Relaxed structures: amorphous Si76Ca24 oxynitride with 52% N

A learned potential made each cell by melting and quenching, and DFT then relaxed it at 0 K.

A cell of the glass, with its volume free (Ca10N30O27Si31), relaxed in r2SCAN+rVV10:
98
Lattice="10.6965 0 0 0 10.6965 0 0 0 10.6965" pbc="T T T"
O 4.795 6.876 0.432
O 3.247 4.032 0.472
N 1.27 8.551 0.637
N 5.02 1.948 0.948
Ca 2.617 6.373 0.916
N 10.022 4.341 1.027
Ca 2.696 0.11 1.192
Si 8.761 9.642 1.188
O 7.403 6.428 1.423
Si 4.366 3.394 1.507
N 7.122 9.723 1.49
Si 5.724 6.427 1.662
O 4.457 9.681 1.742
O 9.451 8.314 1.841
O 9.628 0.245 2.015
Ca 7.824 4.183 2.03
N 5.402 4.752 2.03
Si 0.368 8.163 2.009
Ca 6.725 1.237 2.445
O 0.573 6.554 2.407
Si 10.578 4.979 2.456
Si 5.823 9.294 2.596
N 1.416 1.391 2.81
N 5.649 7.599 2.922
O 1.261 4.235 3.002
N 3.684 3.227 3.109
Si 0.177 0.291 3.169
O 3.102 6.619 3.312
N 0.79 9.277 3.295
Si 2.043 2.837 3.414
Si 5.097 4.152 3.666
N 9.463 4.944 3.682
O 6.254 3.011 3.794
N 5.816 10.379 3.905
Si 4.49 7.034 4.042
N 5.171 5.557 4.656
Ca 1.467 5.974 4.664
N 10.46 0.202 4.897
Si 0.38 9.299 4.967
O 1.933 2.934 5.081
Si 8.764 5.273 5.124
O 7.866 9.23 5.21
Ca 3.762 10.204 5.209
O 7.973 1.008 5.255
O 4.256 8.055 5.272
Si 6.8 10.434 5.261
N 7.731 6.603 5.412
O 7.538 4.272 5.545
N 10.23 8.002 5.742
Si 6.387 5.476 5.917
Si 8.497 7.97 5.986
O 1.661 9.094 6.038
Si 9.416 0.875 6.133
Ca 6.505 2.417 6.16
Si 1.131 2.514 6.394
N 10.109 2.474 6.414
N 5.728 0.191 6.504
O 5.205 4.084 6.527
O 9.791 5.184 6.452
Si 0.778 7.966 7.034
O 1.795 1.246 7.104
N 1.728 6.579 7.071
Ca 3.984 7.199 7.28
O 1.107 3.92 7.394
Si 10.043 3.893 7.383
N 9.257 0.183 7.646
N 6.117 6.087 7.599
N 8.218 8.208 7.665
O 7.168 3.624 8.002
Si 5.24 10.375 8.01
Si 5.435 4.453 8.089
Si 1.904 5.348 8.222
Si 6.72 7.624 8.236
O 3.594 10.62 8.178
N 5.432 8.716 8.26
Si 9.266 9.393 8.435
N 3.55 4.938 8.466
N 0.178 8.63 8.454
Si 2.309 0.834 8.633
N 9.608 3.842 9.033
O 2.63 2.306 9.281
N 5.142 3.256 9.312
O 5.774 0.498 9.374
Si 7.916 3.586 9.425
Si 3.509 3.635 9.583
N 1.22 5.369 9.724
N 1.324 0.141 9.783
O 7.103 7.518 9.841
Ca 9.845 1.375 9.938
Si 0.545 9.32 10.012
Si 5.918 1.963 10.192
O 7.379 4.912 10.212
Si 10.382 4.998 10.214
O 9.486 6.422 10.172
N 9.424 9.708 10.223
N 7.601 2.275 10.449
Si 7.946 6.381 10.59
Ca 5.493 9.024 10.577

A cell of the glass, with its volume free (Ca10N30O29Si32), relaxed in r2SCAN+rVV10:
101
Lattice="10.7709 0 0 0 10.7709 0 0 0 10.7709" pbc="T T T"
O 6.569 0.456 0.092
N 6.931 6.066 0.228
N 9.557 7.467 0.15
O 1.969 10.652 0.365
N 0.931 2.88 0.512
O 4.431 7.464 0.505
Si 7.965 7.475 0.623
Si 5.794 9.817 0.584
Si 1.978 4.274 0.81
N 0.813 5.589 1.119
Ca 0.896 8.515 1.08
Ca 3.186 1.318 1.483
O 9.616 1.501 1.747
O 6.924 2.915 1.824
Si 0.152 2.509 1.987
Ca 3.883 5.994 1.994
O 5.125 10.102 2.083
O 2.773 3.741 2.168
O 7.739 7.806 2.223
N 9.923 9.599 2.201
Ca 8.024 4.985 2.297
O 2.403 7.788 2.426
O 0.995 1.185 2.718
Si 10.303 0.334 2.784
Si 0.267 5.336 2.784
Si 8.524 9.055 2.917
N 10.708 3.718 3.077
O 7.444 10.309 3.054
N 9.772 6.324 3.242
Si 6.73 2.542 3.354
Si 5.863 10.426 3.534
O 1.668 5.694 3.716
Si 1.912 7.333 3.857
N 5.539 1.363 3.98
O 8.11 2.077 4.02
O 6.623 4.064 4.055
N 5.073 6.269 4.156
O 9.932 0.37 4.375
Ca 2.008 3.45 4.458
O 8.562 8.538 4.538
Si 9.833 7.104 4.712
N 5.712 9.133 4.701
N 0.561 7.929 4.776
Si 5.521 4.892 4.98
Si 4.691 7.67 5.021
N 3.014 7.925 5.02
Si 8.73 1.12 5.136
O 4.412 3.614 5.1
Si 4.797 2.018 5.484
Si 7.252 9.144 5.562
N 7.616 0.032 5.918
N 3.469 1.252 5.99
Si 1.674 8.424 5.951
N 9.367 6.371 6.107
O 1.653 9.981 6.165
O 9.187 2.144 6.3
O 1.633 4.356 6.555
N 6.148 5.116 6.603
O 4.865 7.409 6.648
O 6.117 2.367 6.676
Si 2.181 0.604 6.79
N 0.803 1.585 6.761
Ca 8.825 4.35 6.931
N 7.261 8.083 6.854
Si 7.1 0.778 7.435
Si 1.166 3.124 7.45
Si 6.289 6.725 7.432
Si 8.762 7.323 7.362
O 1.711 7.654 7.434
Si 5.954 3.792 7.726
Si 9.982 1.552 7.788
N 9.83 8.449 7.983
Ca 4.349 9.18 8.122
N 5.746 0.229 8.201
O 4.393 3.879 8.199
Ca 2.742 5.636 8.2
N 8.457 0.974 8.413
N 10.423 3.159 8.407
N 7.851 6.258 8.371
O 2.559 10.752 8.357
Si 0.458 7.817 8.557
N 2.112 2.843 8.844
O 5.33 6.955 8.855
N 7.058 3.771 8.971
O 0.535 6.327 9.294
N 0.123 0.797 9.374
Si 3.613 3.282 9.57
O 1.106 8.928 9.583
Si 1.491 10.558 9.622
Si 5.266 0.739 9.724
Si 0.652 2.436 9.682
Si 7.781 5.154 9.698
Ca 8.97 9.811 9.661
N 4.409 2.022 10.297
O 4.552 10.056 10.3
N 3.154 4.675 10.45
Si 5.722 7.175 10.439
N 9.165 4.701 10.61
Ca 8.016 2.319 10.677
Si 10.323 5.941 10.685
N 6.802 8.594 10.702

A cell of the glass, with its volume free (Ca10N30O27Si31), relaxed in r2SCAN+rVV10:
98
Lattice="10.7784 0 0 0 10.7784 0 0 0 10.7784" pbc="T T T"
O 3.277 8.699 0.012
Si 6.31 4.932 0.083
N 10.442 1.755 0.336
O 6.643 3.23 0.251
O 8.577 8.234 0.425
Si 5.023 2.872 0.513
N 4.646 4.594 0.578
Si 2.215 7.539 0.6
Si 7.164 7.436 0.844
Si 3.69 0.803 0.911
Si 9.069 9.825 0.896
N 1.964 0.648 1.015
O 7.592 10.622 0.951
N 7.358 5.785 1.069
N 4.802 10.231 1.227
O 0.845 8.23 1.337
Si 0.824 2.042 1.527
O 1.455 3.536 1.486
N 2.799 6.456 1.715
N 4.381 2.062 1.836
Si 4.05 5.423 1.996
Si 6.341 10.145 2.007
N 6.652 8.432 2.146
Ca 8.26 3.884 2.212
N 9.833 10.024 2.436
Si 0.08 8.641 2.756
O 5.148 6.29 2.877
O 3.676 4.282 3.115
N 0.369 1.694 3.163
O 8.451 1.717 3.169
O 9.803 7.48 3.19
Si 9.791 0.736 3.425
Si 4.428 2.802 3.358
N 6.323 0.16 3.5
Si 5.979 7.581 3.469
Ca 2.121 0.217 3.736
N 6.1 3.069 3.694
Ca 1.184 4.002 3.74
O 9.227 5.038 3.824
O 1.212 8.878 3.906
Si 6.995 1.673 3.987
Ca 3.118 7.295 3.98
Si 8.898 6.559 4.194
N 3.373 1.96 4.335
N 4.978 8.617 4.335
N 7.19 6.912 4.487
O 1.548 5.94 4.808
Si 5.871 9.919 4.862
O 9.632 0.229 4.996
Ca 5.988 4.828 5.39
O 4.022 5.763 5.617
N 7.403 9.485 5.591
N 7.31 1.479 5.697
O 5.076 0.097 5.942
Si 3.123 2.325 5.928
N 9.206 7.178 5.856
Ca 0.736 7.793 6.01
Si 7.45 7.817 6.02
Si 8.363 0.084 6.053
O 2.304 3.745 6.056
Si 2.516 5.415 6.074
Si 5.829 1.418 6.553
O 4.676 2.593 6.573
N 2.071 1.186 6.738
N 7.737 4.9 6.846
O 10.42 4.799 6.894
Si 9.139 5.817 6.859
N 1.908 6.206 7.371
O 10.228 2.16 7.484
N 6.637 7.646 7.49
O 8.697 10.711 7.613
N 1.911 8.878 7.761
Si 1.013 1.851 7.931
Si 2.263 10.498 7.893
Si 10.258 3.715 8.105
O 6.183 1.279 8.166
O 3.817 10.76 8.208
Si 2.48 7.344 8.411
Si 7.868 4.975 8.526
O 9.003 6.412 8.471
O 4.14 7.181 8.601
O 1.07 3.384 8.661
Si 5.733 6.966 8.742
Ca 7.648 9.229 8.856
N 1.276 0.591 9.011
Si 4.954 0.667 9.055
N 8.972 3.862 9.183
N 6.353 5.368 9.215
Ca 8.693 1.57 9.45
O 5.622 10.066 9.62
Ca 10.413 7.698 9.8
N 1.714 6.875 9.924
N 4.341 1.697 10.227
N 10.054 10.018 10.323
Ca 2.12 4.604 10.361
N 5.972 7.761 10.379
Si 0.524 0.409 10.532
Si 4.857 9.052 10.725

A cell of the glass, with its volume free (Ca10N30O29Si32), relaxed in r2SCAN+rVV10:
101
Lattice="10.6689 0 0 0 10.6689 0 0 0 10.6689" pbc="T T T"
Si 1.31 1.395 0.057
N 10.376 2.144 0.404
Ca 1.983 4.804 0.535
O 6.543 5.134 0.789
N 0.082 6.439 0.797
Ca 8.911 10.404 0.858
Si 5.314 4.067 0.964
Si 7.091 6.697 1.031
Si 9.43 5.38 1.142
N 5.803 7.756 1.068
O 1.85 0.447 1.214
N 6.047 2.437 1.224
Ca 4.958 9.943 1.201
Ca 1.192 8.708 1.465
O 3.318 8.22 1.763
Si 10.315 2.701 2.047
N 4.099 4.381 2.116
N 9.127 4.001 2.234
N 8.355 6.461 2.19
O 1.13 3.295 2.288
N 6.914 10.634 2.504
N 9.788 9.075 2.639
Si 6.29 1.534 2.671
N 9.688 1.28 2.786
O 4.71 0.985 3.173
Si 8.953 7.696 3.201
Si 3.382 7.696 3.251
Si 7.789 4.234 3.443
O 6.369 5.017 3.392
Ca 2.889 2.572 3.532
O 1.851 7.051 3.536
Si 4.743 4.943 3.606
Si 10.002 10.417 3.615
N 7.261 2.524 3.74
O 4.423 6.617 3.9
O 7.618 8.278 4.035
Si 7.223 9.883 3.975
Si 8.675 1.677 4.128
O 3.645 9.119 4.121
O 9.954 7.1 4.376
Si 4.438 10.593 4.474
N 0.628 10.646 4.641
N 8.54 0.04 4.697
Si 0.778 6.495 4.68
N 4.265 4.029 4.933
N 8.42 4.763 4.924
O 0.566 4.877 4.922
O 5.871 9.938 4.943
N 9.804 2.464 5.211
N 3.45 0.804 5.407
Si 9.885 4.159 5.565
Si 0.177 1.155 5.726
Ca 2.053 9.348 5.858
O 1.215 7.204 6.021
Ca 5.419 7.457 6.102
Si 7.78 5.059 6.519
Si 4.704 4.071 6.558
Ca 9.498 8.356 6.639
N 1.37 1.761 6.822
O 6.485 3.95 6.757
Si 3.094 1.437 6.883
O 9.884 0.571 7.028
N 7.437 6.6 7.051
Ca 7.793 1.892 7.23
N 9.367 4.556 7.177
O 3.679 8.462 7.199
N 4.315 5.515 7.384
N 3.941 2.783 7.545
O 0.68 9.105 7.64
O 6.453 0.294 7.704
Ca 2.143 6.734 7.948
O 3.292 0.259 8.031
Si 0.25 1.365 8.063
O 7.59 8.764 8.403
Si 3.632 9.423 8.502
O 9.886 2.497 8.562
N 9.69 6.87 8.592
Si 10.108 5.196 8.65
Si 7.817 7.12 8.677
O 1.037 5.009 8.823
Si 6.567 9.962 8.936
Si 4.728 5.54 8.983
O 6.022 6.606 9.219
Si 0.838 9.511 9.177
N 0.874 0.531 9.33
Si 3.922 2.712 9.282
N 5.025 9.154 9.43
O 2.39 8.957 9.51
O 4.952 1.545 9.741
O 7.679 2.486 9.713
O 3.777 6.644 9.878
Si 9.269 2.923 10.011
N 4.63 4.13 9.964
O 2.465 2.517 10.125
N 9.339 4.583 10.169
Si 9.867 7.392 10.285
Si 5.095 7.638 10.253
N 10.431 8.972 10.32
N 6.976 0.027 10.404
Si 6.454 1.605 10.418
N 8.142 7.147 10.42

A cell of the glass, with its volume free (Ca10N30O27Si31), relaxed in r2SCAN+rVV10:
98
Lattice="10.7535 0 0 0 10.7535 0 0 0 10.7535" pbc="T T T"
Si 1.521 8.582 0.083
O 7.231 0.797 0.383
N 8.857 3.451 0.422
N 9.085 6.79 0.386
Si 3.791 10.457 0.362
O 2.065 6.893 0.527
Si 1.59 5.31 0.586
N 5.526 5.264 0.571
N 2.838 4.109 0.688
N 0.595 2.033 0.813
N 0.103 8.868 0.855
N 2.628 9.499 0.988
Si 4.289 4.561 1.435
Si 1.681 3.046 1.533
Ca 6.724 9.742 1.544
Si 9.826 7.804 1.6
O 4.583 0.36 1.665
Ca 7.198 6.483 1.814
N 0.81 4.565 1.932
N 4.974 3.093 2.022
Si 8.64 3.559 2.049
Ca 0.678 10.745 1.995
O 5.45 7.927 2.459
N 8.566 8.491 2.542
Si 4.19 1.676 2.559
O 2.565 2.003 2.57
Ca 2.915 7.88 2.594
O 3.802 5.517 2.746
N 7.554 2.445 2.76
N 0.032 6.974 2.967
N 8.927 4.845 3.058
Si 10.589 5.286 3.119
Si 6.025 3.044 3.44
O 9.862 0.86 3.496
Si 8.326 1.19 3.753
O 1.239 9.207 3.864
N 5.179 1.567 3.975
N 7.411 10.478 4.008
Si 5.534 8.082 4.058
N 5.882 4.561 4.203
Si 8.302 8.855 4.151
Si 4.357 5.32 4.301
Si 0.378 7.92 4.369
O 0.36 4.79 4.615
O 7.076 7.719 4.572
N 4.87 9.503 4.606
Si 5.811 0.136 4.723
O 4.574 6.916 4.788
O 8.06 2.079 5.122
O 3.036 4.905 5.185
Ca 7.869 5.503 5.172
O 1.459 7.035 5.326
N 9.682 8.436 5.271
Ca 0.333 0.012 5.373
Si 1.497 5.36 5.669
Ca 3.611 8.61 6.259
N 6.02 0.53 6.393
Si 8.907 2.619 6.357
N 10.22 1.737 6.648
O 5.385 3.298 6.634
O 7.814 9.295 6.587
O 1.971 9.832 6.667
N 8.164 3.937 7.006
Si 9.295 8.728 7.132
Si 5.278 1.784 7.276
N 1.117 5.111 7.257
Si 6.637 10.048 7.355
O 3.896 1.103 7.744
Si 6.603 3.779 7.704
N 10.297 10.013 7.66
O 5.452 8.948 7.819
Si 1.173 9.789 8.069
Si 10.449 1.317 8.277
N 9.04 7.532 8.307
O 6.308 2.29 8.518
Si 1.205 3.973 8.519
O 1.358 0.735 8.577
N 2.665 3.255 8.691
Ca 2.308 6.547 8.712
O 7.202 10.633 8.701
N 6.532 5.001 8.773
Si 2.809 1.656 8.855
N 10.612 3.009 8.935
Ca 9.218 5.149 9.091
O 4.478 6.979 9.248
N 1.787 8.692 9.159
Si 5.403 8.371 9.373
N 9.493 1.031 9.682
O 0.921 5.151 9.838
Si 5.806 5.994 9.85
Si 8.465 7.809 9.902
Si 8.136 0.128 10.002
N 6.708 7.508 10.026
O 3.408 1.008 10.238
O 4.973 9.581 10.355
Si 10.097 2.449 10.517
O 8.394 9.358 10.491
Ca 6.455 2.851 10.745
